Relaxed structures: MgWRh6

In MgWRh6, one Mg atom in 4 was replaced by Al or Ca. All runs used one cell of 32 atoms, in which the atoms and the lattice relaxed.

MgWRh6 (P4/mmm), relaxed in r2SCAN+SOC:
{"group": "P4/mmm", "cell": {"a": 5.439, "c": 3.817}, "sites": [["Mg", "1a", 0, 0, 0], ["Rh", "2f", 0, 0.5, 0], ["Rh", "4k", 0.2558, 0.2558, 0.5], ["W", "1c", 0.5, 0.5, 0]]}

Al substituting for Mg in MgWRh6 (P4/mmm), 1 in 4, relaxed in r2SCAN:
{"group": "I4/mmm", "cell": {"a": 7.675, "c": 15.262}, "sites": [["Al", "2a", 0, 0, 0], ["Mg", "2b", 0, 0, 0.5], ["Mg", "4e", 0, 0, 0.2515], ["Rh", "8f", 0.25, 0.25, 0.25], ["Rh", "8h", 0.2457, 0.2457, 0], ["Rh", "16n", 0, 0.2531, 0.1245], ["Rh", "16n", 0, 0.2568, 0.3755], ["W", "4c", 0, 0.5, 0], ["W", "4d", 0, 0.5, 0.25]]}

Al substituting for Mg in MgWRh6 (P4/mmm), 1 in 4, relaxed in PBEsol:
{"group": "I4/mmm", "cell": {"a": 7.642, "c": 15.196}, "sites": [["Al", "2a", 0, 0, 0], ["Mg", "2b", 0, 0, 0.5], ["Mg", "4e", 0, 0, 0.2513], ["Rh", "8f", 0.25, 0.25, 0.25], ["Rh", "8h", 0.246, 0.246, 0], ["Rh", "16n", 0, 0.253, 0.1245], ["Rh", "16n", 0, 0.2565, 0.3755], ["W", "4c", 0, 0.5, 0], ["W", "4d", 0, 0.5, 0.25]]}

Al substituting for Mg in MgWRh6 (P4/mmm), 1 in 4, relaxed in r2SCAN+SOC:
{"group": "I4/mmm", "cell": {"a": 7.676, "c": 15.265}, "sites": [["Al", "2a", 0, 0, 0], ["Mg", "2b", 0, 0, 0.5], ["Mg", "4e", 0, 0, 0.2515], ["Rh", "8f", 0.25, 0.25, 0.25], ["Rh", "8h", 0.2457, 0.2457, 0], ["Rh", "16n", 0, 0.2531, 0.1245], ["Rh", "16n", 0, 0.2568, 0.3755], ["W", "4c", 0, 0.5, 0], ["W", "4d", 0, 0.5, 0.25]]}

Ca substituting for Mg in MgWRh6 (P4/mmm), 1 in 4, relaxed in r2SCAN:
{"group": "I4/mmm", "cell": {"a": 7.734, "c": 15.308}, "sites": [["Ca", "2a", 0, 0, 0], ["Mg", "2b", 0, 0, 0.5], ["Mg", "4e", 0, 0, 0.2489], ["Rh", "8f", 0.25, 0.25, 0.25], ["Rh", "8h", 0.2429, 0.2429, 0.5], ["Rh", "16n", 0, 0.2552, 0.3745], ["Rh", "16n", 0, 0.2611, 0.1268], ["W", "4c", 0, 0.5, 0], ["W", "4d", 0, 0.5, 0.25]]}

Ca substituting for Mg in MgWRh6 (P4/mmm), 1 in 4, relaxed in PBEsol:
{"group": "I4/mmm", "cell": {"a": 7.695, "c": 15.238}, "sites": [["Ca", "2a", 0, 0, 0], ["Mg", "2b", 0, 0, 0.5], ["Mg", "4e", 0, 0, 0.2489], ["Rh", "8f", 0.25, 0.25, 0.25], ["Rh", "8h", 0.2435, 0.2435, 0.5], ["Rh", "16n", 0, 0.2551, 0.3745], ["Rh", "16n", 0, 0.2603, 0.1265], ["W", "4c", 0, 0.5, 0], ["W", "4d", 0, 0.5, 0.25]]}

Ca substituting for Mg in MgWRh6 (P4/mmm), 1 in 4, relaxed in r2SCAN+SOC:
{"group": "I4/mmm", "cell": {"a": 7.736, "c": 15.307}, "sites": [["Ca", "2a", 0, 0, 0], ["Mg", "2b", 0, 0, 0.5], ["Mg", "4e", 0, 0, 0.2488], ["Rh", "8f", 0.25, 0.25, 0.25], ["Rh", "8h", 0.2429, 0.2429, 0.5], ["Rh", "16n", 0, 0.2552, 0.3745], ["Rh", "16n", 0, 0.2612, 0.1268], ["W", "4c", 0, 0.5, 0], ["W", "4d", 0, 0.5, 0.25]]}
